Relaxed structures: P63/mmc RhTe(10-10) on Fm-3m Cu(110)

3 cells of RhTe(10-10) on 8 of Cu(110), with [1-21-3] along [001]; the film is strained by +2.9% and +2.4% in the plane and −2.9% along its normal. The learned potential PET-MAD placed the film on the substrate, for up to three pairs of terminations. DFT then relaxed up to 6 Å on each side of the interface, with the rest of the substrate held and the rest of the film rigid, and the same atoms of each slab alone.

The interface (80 Cu, 24 Rh and 24 Te atoms), relaxed in r2SCAN+rVV10:
128
Lattice="0 7.1388 0 -10.0957 0 0 0 0 38.4" pbc="T T F"
Cu -8.83 1.783 6.849
Cu -6.306 1.783 6.849
Cu -3.782 1.783 6.849
Cu -1.258 1.783 6.849
Cu -8.83 5.352 6.849
Cu -6.306 5.352 6.849
Cu -3.782 5.352 6.849
Cu -1.258 5.352 6.849
Cu -10.092 3.568 7.984
Cu -7.568 3.568 7.984
Cu -5.044 3.568 7.984
Cu -2.52 3.568 7.984
Cu -10.092 7.137 7.984
Cu -7.568 7.137 7.984
Cu -5.044 7.137 7.984
Cu -2.52 7.137 7.984
Cu -8.829 1.785 9.281
Cu -6.305 1.785 9.281
Cu -3.781 1.785 9.281
Cu -1.257 1.785 9.281
Cu -8.829 5.354 9.281
Cu -6.305 5.354 9.281
Cu -3.781 5.354 9.281
Cu -1.257 5.354 9.281
Cu -10.094 0 10.516
Cu -7.57 0 10.516
Cu -5.046 0 10.516
Cu -2.523 0 10.516
Cu -10.094 3.569 10.516
Cu -7.57 3.569 10.516
Cu -5.046 3.569 10.516
Cu -2.523 3.569 10.516
Cu -8.834 1.785 11.755
Cu -6.31 1.785 11.755
Cu -3.786 1.785 11.755
Cu -1.262 1.785 11.755
Cu -8.834 5.354 11.755
Cu -6.31 5.354 11.755
Cu -3.786 5.354 11.755
Cu -1.262 5.354 11.755
Cu -10.089 0.011 13.028
Cu -7.572 0 13.024
Cu -7.579 3.57 13.028
Cu -5.042 3.578 13.037
Cu -2.52 3.571 12.995
Cu -0.006 3.56 13.025
Cu -5.059 7.132 13.017
Cu -2.522 7.133 13.018
Cu -3.795 1.771 14.246
Cu -8.827 1.787 14.327
Cu -6.311 1.812 14.281
Cu -1.262 1.774 14.301
Cu -8.837 5.347 14.274
Cu -6.311 5.321 14.312
Cu -3.801 5.377 14.302
Cu -1.253 5.37 14.271
Cu -2.519 3.59 15.438
Cu -5.112 0.011 15.532
Cu -2.507 0.011 15.543
Cu -0.016 3.563 15.55
Cu -7.583 7.118 15.532
Cu -10.09 0.01 15.571
Cu -7.588 3.568 15.584
Cu -5.001 3.553 15.628
Cu -3.748 1.723 16.687
Cu -6.411 1.795 16.754
Cu -6.273 5.234 16.826
Cu -8.827 5.358 16.761
Cu -1.315 5.387 16.778
Cu -3.824 5.528 16.804
Cu -8.854 1.792 16.869
Cu -1.275 1.777 16.853
Cu -2.774 3.613 17.761
Cu -10.082 3.735 17.988
Cu -7.44 6.912 18
Cu -5.021 0.343 18.085
Cu -0.054 7.002 18.081
Cu -2.456 0.001 18.249
Cu -7.641 3.748 18.27
Cu -5.123 2.877 18.393
Te -4.919 5.309 19.315
Te -8.591 1.335 19.511
Te -1.618 3.227 19.841
Rh -7.242 5.635 20.341
Rh -6.12 1.141 20.358
Rh -0.945 0.807 20.543
Rh -9.188 3.587 20.619
Rh -2.609 5.643 20.551
Rh -4.119 3.187 20.788
Te -3.513 0.779 21.53
Te -6.685 3.391 21.602
Te -10.057 5.797 21.61
Te -6.734 6.936 22.634
Te -0.031 2.154 22.782
Te -3.342 4.556 22.866
Rh -2.576 2.128 23.823
Rh -7.578 2.211 23.834
Rh -9.149 6.912 23.834
Rh -5.858 4.516 23.883
Rh -0.875 4.591 23.864
Rh -4.311 6.923 23.852
Te -5.057 2.168 24.939
Te -8.422 4.547 24.939
Te -1.691 6.927 24.939
Te -8.42 0.976 26.128
Te -1.69 3.356 26.128
Te -5.055 5.736 26.128
Rh -5.897 0.974 27.246
Rh -0.848 0.974 27.246
Rh -9.262 3.353 27.246
Rh -4.213 3.353 27.246
Rh -7.578 5.733 27.246
Rh -2.532 5.733 27.246
Te -3.371 0.977 28.243
Te -6.737 3.357 28.243
Te -0.006 5.736 28.243
Te -0.006 2.168 29.569
Te -3.372 4.548 29.569
Te -6.737 6.927 29.569
Rh -2.568 2.112 30.433
Rh -7.542 2.217 30.433
Rh -5.933 4.492 30.433
Rh -0.812 4.596 30.433
Rh -9.298 6.871 30.433
Rh -4.177 6.976 30.433
Te -5.055 2.168 31.61
Te -8.42 4.547 31.61
Te -1.69 6.927 31.61

The strained slab of P63/mmc RhTe(10-10) alone (24 Rh and 24 Te atoms), relaxed in r2SCAN+rVV10:
48
Lattice="0 7.1388 0 -10.0957 0 0 0 0 25.6" pbc="T T F"
Te -8.425 0.98 6.763
Te -1.695 3.359 6.763
Te -5.059 5.739 6.763
Rh -5.939 0.946 7.938
Rh -0.815 1.012 7.938
Rh -9.305 3.325 7.937
Rh -4.181 3.392 7.937
Rh -2.574 5.705 7.938
Rh -7.545 5.771 7.938
Te -3.377 0.979 8.793
Te -6.742 3.359 8.793
Te -0.012 5.738 8.793
Te -0.012 2.169 10.109
Te -3.377 4.548 10.109
Te -6.742 6.928 10.109
Rh -7.594 2.182 11.14
Rh -2.525 2.155 11.14
Rh -5.891 4.535 11.14
Rh -0.863 4.561 11.14
Rh -9.255 6.914 11.14
Rh -4.228 6.94 11.14
Te -5.06 2.169 12.206
Te -8.425 4.549 12.206
Te -1.694 6.928 12.206
Te -8.423 0.978 13.395
Te -1.693 3.357 13.395
Te -5.058 5.737 13.395
Rh -5.9 0.975 14.514
Rh -0.851 0.975 14.514
Rh -9.265 3.354 14.514
Rh -4.216 3.355 14.514
Rh -7.581 5.734 14.514
Rh -2.535 5.734 14.514
Te -3.374 0.978 15.51
Te -6.74 3.358 15.51
Te -0.009 5.738 15.51
Te -0.009 2.169 16.836
Te -3.375 4.549 16.836
Te -6.74 6.929 16.836
Rh -2.571 2.114 17.701
Rh -7.545 2.218 17.7
Rh -5.936 4.493 17.701
Rh -0.815 4.598 17.7
Rh -9.301 6.873 17.701
Rh -4.18 6.977 17.7
Te -5.058 2.169 18.878
Te -8.424 4.549 18.878
Te -1.693 6.928 18.878
